Relaxed structures: P4/mmm TaRu(110) on Fm-3m Co(111)

3 cells of TaRu(110) on 8 of Co(111), with [1-10] along [1-21]; the film is strained by −0.3% and −2.2% in the plane and +2.1% along its normal. The learned potential PET-MAD placed the film on the substrate, for up to three pairs of terminations. DFT then relaxed up to 6 Å on each side of the interface, with the rest of the substrate held and the rest of the film rigid, and the same atoms of each slab alone.

The strained slab of P4/mmm TaRu(110) alone (18 Ru and 18 Ta atoms), relaxed in r2SCAN+rVV10:
36
Lattice="0 4.2894 0 -9.9059 0 0 0 0 25.6" pbc="T T F"
Ta -9.241 3.219 7.173
Ta -2.683 3.219 7.173
Ru -1.009 1.075 7.437
Ru -7.67 1.075 7.509
Ru -4.254 1.075 7.509
Ta -5.962 3.219 7.636
Ta -9.305 1.074 9.441
Ta -2.618 1.075 9.442
Ru -1.009 3.219 9.504
Ta -5.962 1.075 9.644
Ru -7.903 3.219 9.564
Ru -4.021 3.219 9.564
Ta -5.962 3.219 11.565
Ru -7.811 1.075 11.734
Ru -4.114 1.075 11.735
Ru -1.01 1.075 11.698
Ta -9.299 3.219 11.749
Ta -2.625 3.219 11.75
Ta -9.263 1.073 13.893
Ta -5.961 1.073 13.893
Ta -2.659 1.073 13.893
Ru -7.613 3.22 13.915
Ru -4.311 3.22 13.915
Ru -1.009 3.22 13.915
Ru -7.618 1.074 16.07
Ru -4.316 1.074 16.07
Ru -1.014 1.074 16.07
Ta -9.264 3.219 16.16
Ta -5.962 3.219 16.16
Ta -2.66 3.219 16.16
Ru -7.605 3.219 18.163
Ru -4.303 3.219 18.163
Ru -1.001 3.219 18.163
Ta -9.257 1.075 18.382
Ta -5.955 1.075 18.382
Ta -2.653 1.075 18.382
